Relaxed structures: amorphous La50Nb42Zr8 oxide

A learned potential made each cell by melting and quenching, and DFT then relaxed it at 0 K.

A cell of the glass, with its volume free (La16Nb14O65Zr3), relaxed in r2SCAN+rVV10:
98
Lattice="11.468 0 0 0 11.468 0 0 0 11.468" pbc="T T T"
O 5.452 6.462 0.08
O 2.521 8.521 0.38
O 8.011 0.898 0.61
O 10.502 2.171 0.603
Zr 6.832 7.819 0.739
O 2.517 11.139 0.74
O 5.495 2.75 0.894
La 10.039 4.528 0.935
O 7.42 9.758 0.923
O 8.292 6.5 1.271
O 2.283 2.805 1.549
O 10.075 11.088 1.453
O 1.006 5.382 1.625
O 4.928 8.792 1.614
Nb 3.34 9.888 1.855
Nb 9.614 1.329 2.317
O 8.727 3.086 2.378
Nb 2.285 4.29 2.584
O 4.191 4.5 2.806
O 4.294 11.18 2.831
O 6.939 7.899 2.892
La 6.483 3.175 3.004
O 10.067 5.756 3.016
La 0.468 7.348 3.041
La 4.732 6.795 3.125
O 2.118 9.258 3.065
La 6.558 10.297 3.208
Nb 8.414 6.593 3.255
O 8.102 0.772 3.505
O 10.981 1.543 3.46
O 9.527 8.315 3.513
O 6.953 5.359 3.686
O 2.44 6.337 3.659
O 1.716 3.719 4.275
O 4.792 8.932 4.63
O 5.846 0.59 4.804
La 3.676 11.272 5.178
O 8.585 6.708 5.323
O 11.359 7.156 5.336
O 7.848 9.946 5.303
O 7.137 2.987 5.442
O 4.812 6.376 5.402
Nb 9.322 8.863 5.379
Nb 7.57 1.169 5.57
La 0.177 2.264 5.644
O 10.698 4.361 5.711
O 10.656 10.037 5.728
La 2.636 5.425 5.754
O 9.443 1.241 5.947
La 6.631 5.209 6.352
Nb 10.173 5.913 6.424
Nb 4.664 8.204 6.404
O 2.496 1.605 6.518
O 1.96 10.483 6.536
O 4.506 3.911 6.789
O 2.935 7.629 6.841
O 4.668 9.987 7.02
La 0.735 8.614 7.149
O 9.565 8.18 7.232
O 7.235 0.477 7.261
O 1.821 3.995 7.458
O 8.722 5.255 7.6
O 5.908 7.378 7.606
Nb 3.371 2.9 7.84
O 11.356 6.207 7.871
La 9.602 0.015 7.972
O 0.142 1.408 7.96
Zr 1.78 0.188 8.137
O 0.165 10.277 8.65
O 3.711 1.107 8.664
La 5.716 10.951 8.912
O 6.4 5.122 8.961
O 9.624 2.577 9.107
O 6.864 2.384 9.347
Zr 8.266 4.066 9.369
La 9.538 7.49 9.449
O 2.69 10.109 9.434
La 1.517 5.312 9.462
O 3.67 6.546 9.466
O 3.271 3.571 9.6
Nb 5.642 6.692 9.643
O 1.261 7.772 9.58
O 8.017 10.487 9.66
O 4.966 8.705 9.859
Nb 3.045 8.389 10.073
O 1.289 1.018 10.22
Nb 11.1 2.048 10.225
O 9.604 5.391 10.222
O 7.322 7.585 10.186
O 10.199 0.239 10.366
O 0.354 3.738 10.55
O 5.464 0.585 10.905
La 0.589 10.287 11.047
Nb 6.777 2.034 11.184
O 9.967 9.045 11.184
La 3.397 1.726 11.284
O 7.905 3.676 11.325
Nb 8.821 10.593 11.386

A cell of the glass, with its volume free (La18Nb14O66Zr2), relaxed in r2SCAN+rVV10:
100
Lattice="11.3174 0 0 0 11.3174 0 0 0 11.3174" pbc="T T T"
O 2.885 5.245 0.09
La 0.306 0.83 0.621
O 5.512 5.302 0.713
O 2.221 10.496 0.682
O 9.215 5.087 0.75
La 0.719 5.618 0.797
O 8.309 7.698 0.769
Nb 7.899 0.155 0.897
O 6.447 1.344 0.945
O 2.226 7.846 1.143
O 9.878 10.106 1.06
O 4.018 2.854 1.341
Nb 3.599 9.198 1.359
O 5.327 8.153 1.54
Nb 3.947 4.661 1.658
O 11.09 3.566 1.817
O 4.477 10.915 1.933
O 9.207 1.516 2.037
O 7.448 3.521 2.231
Nb 9.596 8.66 2.333
La 7.023 6.033 2.479
Nb 9.334 3.495 2.593
O 2.247 5.102 2.633
O 10.932 7.375 2.552
O 7.908 10.651 2.66
O 0.449 0.717 3.067
La 5.481 2.139 3.3
O 5.021 4.552 3.282
O 3.431 8.999 3.323
O 8.248 7.927 3.387
La 1.172 2.967 3.609
O 9.104 5.096 3.559
La 6.033 9.221 3.556
Zr 9.689 0.402 3.71
La 1.891 7.366 3.786
O 10.135 9.732 3.868
O 3.292 2.174 4.17
O 9.952 2.623 4.221
O 5.947 6.995 4.169
La 2.734 11.063 4.344
O 5.308 0.156 4.841
O 7.977 0.655 5.029
O 1.125 9.428 5.046
La 9.752 6.284 5.408
O 1.75 4.087 5.458
O 3.286 6.752 5.5
O 10.514 0.251 5.758
La 5.339 5.602 5.795
O 0.659 6.808 5.825
O 6.701 9.307 5.829
O 4.935 3.181 5.919
Nb 10.888 9.739 6
O 2.083 1.197 6.13
O 3.636 9.6 6.106
Nb 2.993 2.89 6.227
Nb 6.575 11.215 6.221
O 9.44 8.459 6.273
O 7.287 3.941 6.478
La 9.024 2.277 6.581
O 7.687 6.621 6.761
O 9.86 4.515 7.034
Nb 2.158 6.379 7.027
O 6.897 1.467 7.289
O 3.33 4.887 7.308
Nb 7.644 8.479 7.392
O 8.13 10.37 7.603
O 5.359 10.864 7.74
Nb 4.095 9.436 7.803
O 0.092 9.8 7.766
O 3.9 2.231 7.899
Nb 5.792 2.951 7.862
O 1.493 3.128 7.886
O 5.733 4.801 8.247
Zr 7.968 5.049 8.159
O 2.814 7.783 8.182
O 5.8 8.278 8.156
La 1.236 0.788 8.315
O 0.956 5.639 8.327
O 10.492 2.185 8.441
Nb 11.176 3.995 8.627
O 2.895 10.474 8.841
O 7.708 3.208 8.913
O 8.412 8.101 9.124
O 9.714 5.255 9.356
La 3.025 3.794 9.61
La 9.374 10.29 9.626
O 5.279 2.575 9.843
O 7.386 5.893 10.073
O 0.228 10.786 10.146
La 1.562 8.876 10.197
O 2.243 1.633 10.434
O 0.512 3.93 10.368
La 6.15 7.974 10.669
O 4.15 9.196 10.725
Nb 9.148 6.474 10.809
O 10.849 7.351 10.779
La 4.2 0.552 10.938
O 9.043 0.915 10.9
O 7.226 10.177 11.023
La 6.974 3.496 11.1

A cell of the glass, with its volume free (La16Nb14O65Zr3), relaxed in r2SCAN+rVV10:
98
Lattice="11.3071 0 0 0 11.3071 0 0 0 11.3071" pbc="T T T"
O 5.941 5.142 0.014
O 8.681 5.141 0.095
O 6.287 7.661 0.085
O 1.807 3.355 0.4
La 2.381 5.849 0.456
Nb 10.008 6.396 0.46
O 7.868 0.958 0.582
La 7.937 9.207 0.956
O 9.91 10.819 1.031
O 10.075 8.097 1.317
O 1.427 1.028 1.509
Nb 5.974 6.314 1.524
O 5.429 2.468 1.607
La 0.565 9.694 1.669
La 4.051 0.439 1.973
O 8.117 3.14 1.988
O 4.225 6.73 2.028
O 5.851 10.244 2.134
O 10.611 5.557 2.171
O 7.553 7.138 2.222
Nb 1.412 2.85 2.269
O 1.456 7.443 2.435
La 9.333 0.999 2.809
O 1.885 4.698 2.778
O 6.258 4.914 2.928
Nb 6.619 2.888 2.985
O 2.592 10.239 2.999
O 11.156 2.584 3.228
O 8.31 9.957 3.33
O 2.789 2.226 3.407
O 7.051 1.089 3.595
Nb 0.566 6.219 3.562
O 11.018 10.615 3.597
La 8.632 5.698 3.729
La 3.369 8.287 3.804
Nb 6.536 10.228 3.963
O 5.779 8.517 4.173
O 10.603 7.383 4.307
O 4.831 0.062 4.539
O 8.476 3.465 4.606
La 1.313 0.529 4.703
O 5.511 3.017 4.742
La 3.521 4.337 4.837
O 10.923 4.865 4.904
O 2.041 6.397 4.876
O 10.052 1.15 5.219
La 9.852 9.458 5.254
Nb 10.2 3.029 5.435
O 1.296 9.348 5.574
O 7.743 6.232 5.727
O 0.869 2.657 5.824
O 7.252 10.063 5.825
Nb 5.095 1.391 5.865
O 3.981 8.849 6.141
O 3.544 2.309 6.276
O 5.012 5.529 6.328
La 6.194 7.74 6.471
O 6.768 1.786 6.676
La 7.201 4.157 6.757
O 2.11 0.186 6.915
La 0.719 6.295 6.925
Nb 2.533 9.656 6.939
O 9.513 3.35 7.1
O 2.748 4.648 7.096
O 10.101 7.608 7.286
O 4.903 0.13 7.429
O 9.56 10.181 7.526
Zr 1.71 2.841 7.607
La 7.47 0.02 7.966
O 1.744 8.248 8.045
O 0.48 4.433 8.116
Nb 4.3 5.178 8.236
O 7.557 8.247 8.423
O 5.334 3.731 8.633
O 5.525 6.634 8.61
Nb 9.437 8.658 8.667
O 0.491 1.979 8.98
O 7.867 4.81 8.966
O 3.165 10.078 8.963
O 3.049 2.064 9.113
Nb 4.114 0.524 9.231
O 8.531 1.805 9.446
La 10.112 3.749 9.482
O 3.149 5.596 9.643
O 11.09 8.562 9.724
O 5.822 0.826 9.834
Nb 1.551 9.169 9.832
Zr 7.139 6.483 9.87
O 8.708 10.297 9.952
O 8.899 7.482 10.363
O 0.887 10.792 10.537
Zr 1.457 1.513 10.724
Nb 9.314 0.618 10.83
La 6.757 2.953 10.815
O 0.135 5.809 10.783
O 3.361 0.427 11.021
O 10.651 1.946 11.251
O 2.173 8.275 11.265

A cell of the glass, with its volume free (La16Nb14O65Zr3), relaxed in r2SCAN+rVV10:
98
Lattice="11.1509 0 0 0 11.1509 0 0 0 11.1509" pbc="T T T"
O 9.212 9.42 0.157
Nb 7.752 1.465 0.48
O 3.413 2.609 0.525
Nb 6.041 6.717 0.478
O 6.308 11.058 0.459
La 3.387 8.983 0.688
Nb 4.513 1.193 0.936
Nb 10.347 10.843 0.856
O 0.131 7.968 0.989
O 8.145 3.16 1.131
O 5.642 8.554 1.145
La 10.404 4.209 1.206
Zr 9.101 7.547 1.164
O 0.674 1.168 1.441
O 4.386 5.263 1.708
O 8.401 0.296 1.9
O 7.199 6.189 1.931
La 6.2 3.953 2.317
O 1.287 5.366 2.312
Zr 6.667 10.007 2.282
O 3.32 0.714 2.384
O 5.889 1.54 2.362
O 1.9 9.269 2.508
O 2.93 7.123 2.611
Nb 0.921 7.339 2.618
O 10.06 6.557 2.718
O 8.027 8.598 2.652
O 10.649 10.406 2.7
Zr 1.448 0.049 2.995
Nb 3.07 5.128 3.238
O 4.898 9.954 3.221
O 10.073 3.177 3.356
O 4.124 3.602 3.727
La 9.348 0.737 4.169
O 0.544 1.351 4.268
O 7.345 4.431 4.254
O 7.092 10.925 4.32
La 8.261 6.704 4.426
O 0.829 7.724 4.413
La 4.636 1.024 4.466
O 1.661 4.131 4.541
La 3.601 8.506 4.577
Nb 11.069 3.586 4.881
O 3.42 5.995 4.88
O 2.243 10.684 4.965
O 6.158 7.936 5.094
O 10.323 5.195 5.421
O 8.697 8.82 5.514
Nb 6.74 9.618 5.659
O 8.786 2.506 5.847
O 5.71 2.822 5.922
Nb 7.369 3.726 6.014
O 4.949 10.258 5.996
Nb 1.278 0.821 6.159
O 2.96 1.739 6.179
O 10.373 11.082 6.171
O 0.185 2.455 6.418
La 3.645 4.026 6.477
La 0.93 6.585 6.455
O 7.681 5.462 6.651
O 3.045 8.043 6.998
Nb 9.625 9.457 7.166
O 7.533 10.291 7.223
O 0.127 8.609 7.31
O 1.58 4.524 7.484
O 1.475 0.129 7.876
O 7.259 3.25 8.098
La 3.671 10.461 8.072
La 9.576 1.728 8.197
O 4.323 5.7 8.179
O 8.784 8.121 8.347
O 10.693 6.084 8.377
O 5.573 0.574 8.453
Nb 3.675 7.378 8.676
O 9.651 10.555 8.725
O 4.26 3.006 8.815
O 5.154 8.654 8.774
O 0.552 2.503 8.862
Nb 5.956 2.247 9.041
Nb 0.434 4.468 9.033
La 8.298 5.771 9.006
O 9.733 3.906 9.321
O 1.982 6.375 9.352
La 7.296 9.729 9.525
O 2.57 8.887 9.596
O 7.698 1.194 9.726
La 0.258 8.198 9.696
La 1.581 1.419 10.468
La 3.6 4.724 10.488
O 6.145 5.143 10.596
O 7.466 7.504 10.692
O 3.708 0.056 10.783
O 1.147 4.138 10.788
O 4.223 6.999 10.767
O 0.617 10.366 10.896
O 5.904 2.389 11.022
O 9.725 1.287 11.11
O 9.635 6.016 11.113

A cell of the glass, with its volume free (La18Nb14O66Zr2), relaxed in r2SCAN+rVV10:
100
Lattice="11.502 0 0 0 11.502 0 0 0 11.502" pbc="T T T"
O 5.556 10.218 0.002
O 2.523 9.707 0.067
O 2.346 1.676 0.259
La 7.772 6.361 0.278
O 9.941 6.911 0.272
O 8.187 9.147 0.479
O 4.103 7.242 0.576
La 11.402 0.732 0.741
O 0.014 3.512 0.734
O 6.204 4.492 0.701
Zr 10.317 8.889 0.749
Nb 2.393 8.057 1.036
Nb 2.192 3.426 1.119
O 7.976 0.505 1.217
O 8.832 4.207 1.221
Nb 6.95 10.464 1.236
O 3.947 3.453 1.711
O 0.539 8.216 1.698
La 3.428 11.194 1.666
La 6.342 2.385 1.906
Nb 10.297 3.824 2.2
O 2.289 6.133 2.207
O 10.502 10.325 2.161
La 4.666 5.735 2.308
O 5.537 0.18 2.363
O 6.751 6.969 2.462
O 2.924 9.065 2.624
O 1.425 0.271 2.703
O 10.434 1.969 2.683
O 1.512 3.53 2.942
O 11.111 5.373 2.996
O 7.193 9.74 2.989
La 9.14 11.457 3.593
O 5.786 4.075 3.705
La 0.771 9.542 3.716
O 7.326 1.693 3.925
Nb 1.526 5.503 3.872
O 9.223 7.921 3.893
O 8.978 4.066 3.967
Nb 7.336 7.813 4.046
La 0.785 1.71 4.648
O 3.458 5.528 4.57
O 0.941 7.095 4.642
La 6.01 10.908 4.942
O 5.775 8.5 5.014
O 3.513 11.107 5.009
O 11.148 11.164 4.953
Nb 8.122 2.886 5.135
La 9.977 6.054 5.085
O 7.478 6.338 5.201
O 0.792 4.37 5.31
O 9.578 1.8 5.353
Nb 4.946 4.225 5.386
O 8.219 10.353 5.393
O 3.688 2.999 5.683
O 6.607 3.554 6.271
La 3.789 7.637 6.392
O 7.159 1.045 6.468
O 1.953 1.104 6.713
O 9.1 4.284 6.728
O 4.966 5.539 6.806
Nb 3.211 11.143 6.828
O 2.342 9.513 7.048
La 9.509 11.469 6.982
O 9.183 7.105 7.116
O 11.249 2.2 7.329
La 2.046 4.194 7.298
O 5.005 10.65 7.251
La 7.158 5.634 7.706
O 2.433 6.383 7.848
Nb 6.692 1.644 8.151
O 4.761 1.722 8.196
O 0.035 10.908 8.189
O 8.805 1.97 8.311
Nb 9.873 3.565 8.29
O 8.614 9.772 8.385
Nb 0.736 1.143 8.54
O 0.042 4.519 8.524
O 4.742 8.009 8.475
Nb 9.306 8.09 8.644
O 2.002 2.627 9.032
O 6.858 3.458 8.976
O 2.579 0.072 9.099
O 6.908 0.295 9.305
O 11.005 7.801 9.302
La 6.205 9.582 9.254
La 1.345 9.342 9.429
O 7.802 7.462 9.525
O 9.162 4.726 9.564
O 4.056 3.96 9.662
Zr 3.566 1.76 9.828
La 3.688 6.396 9.816
O 11.224 1.541 10.026
O 6.026 5.743 9.969
Nb 5.745 3.889 10.425
La -0.001 5.591 10.611
O 1.684 7.343 10.801
O 11.165 10.138 11.018
O 5.272 2.088 11.092
O 2.192 4.725 11.336

A cell of the glass, with its volume free (La16Nb14O65Zr3), relaxed in r2SCAN+rVV10:
98
Lattice="11.2789 0 0 0 11.2789 0 0 0 11.2789" pbc="T T T"
O 0.756 2.789 0.158
O 5.452 6.924 0.305
O 9.436 0.87 0.376
O 5.75 4.044 0.399
O 9.915 5.4 0.391
Nb 10.369 7.517 0.397
La 7.847 10.23 0.412
O 2.916 5.727 0.534
O 10.853 9.315 0.629
Nb 11.154 1.334 0.907
Zr 2.511 3.683 0.887
O 3.221 1.743 1.23
La 4.354 8.852 1.239
Nb 4.989 5.443 1.394
O 2.057 8.279 1.454
La 7.531 2.688 1.679
O 5.528 10.853 1.861
O 9.987 2.94 2.014
Nb 10.409 4.777 2.087
O 1.049 4.613 2.2
O 11.011 6.985 2.201
O 3.706 4.294 2.414
O 7.599 8.946 2.402
O 7.867 0.394 2.621
O 0.382 0.956 2.618
Zr 2.034 6.566 2.569
Nb 4.14 0.987 2.658
O 6.3 5.623 2.742
O 4.075 6.874 2.738
O 5.63 2.166 2.761
La 1.04 9.877 2.933
O 3.271 10.562 2.957
O 9.245 5.328 3.358
O 10.221 10.047 3.519
Nb 6.777 10.306 3.463
O 5.418 8.744 3.841
La 9.59 0.896 4.189
O 3.457 1.862 4.235
Nb 5.573 6.768 4.217
O 2.018 8.023 4.236
La 9.34 8.07 4.164
O 7.852 2.786 4.367
O 1.575 5.652 4.509
O 5.516 0.092 4.626
O 7.234 7.063 4.855
O 7.921 10.112 4.97
La 5.773 2.423 5.102
O 5.533 4.917 5.142
O 10.891 2.749 5.244
La 1.899 3.42 5.167
La 3.811 9.773 5.304
O 1.637 10.841 5.387
La 8.366 4.881 5.607
O 4.293 7.12 5.753
O 9.771 6.592 5.862
Nb 2.203 6.842 5.931
O 10.671 9.317 6.238
O 9.249 1.032 6.545
O 2.987 5.119 6.631
O 2.294 8.691 6.812
Nb 0.871 10.146 6.967
Nb 10.602 2.264 7.073
Nb 4.987 5.238 7.065
O 1.198 2.899 7.338
O 1.029 6.567 7.338
La 7.558 10.52 7.296
O 4.975 3.396 7.394
O 6.788 5.62 7.437
O 5.019 10.132 7.522
O 0.28 0.584 7.608
O 9.574 3.901 7.558
La 10.122 7.534 7.892
O 7.891 8.465 8.024
O 7.216 1.693 8.35
O 4.549 6.149 8.705
O 2.293 10.639 8.696
O 0.085 9.358 8.765
O 10.249 2.181 9.215
O 8.896 5.925 9.206
Nb 4.239 10.27 9.211
La 1.743 1.683 9.299
La 2.28 5.831 9.392
O 8.635 10.893 9.449
Nb 9.761 4.33 9.525
La 6.762 7.112 9.455
O 0.273 4.664 9.591
O 4.201 0.794 9.675
Nb 8.447 1.442 9.721
La 5.414 2.748 9.726
O 3.094 3.554 10.162
O 3.166 8.939 10.31
O 5.724 9.608 10.268
O 0.428 7.352 10.362
Zr 1.166 9.461 10.363
O 8.416 3.388 10.558
O 6.97 1.292 11.013
O 0.964 0.118 11.135
O 8.657 7.929 11.089
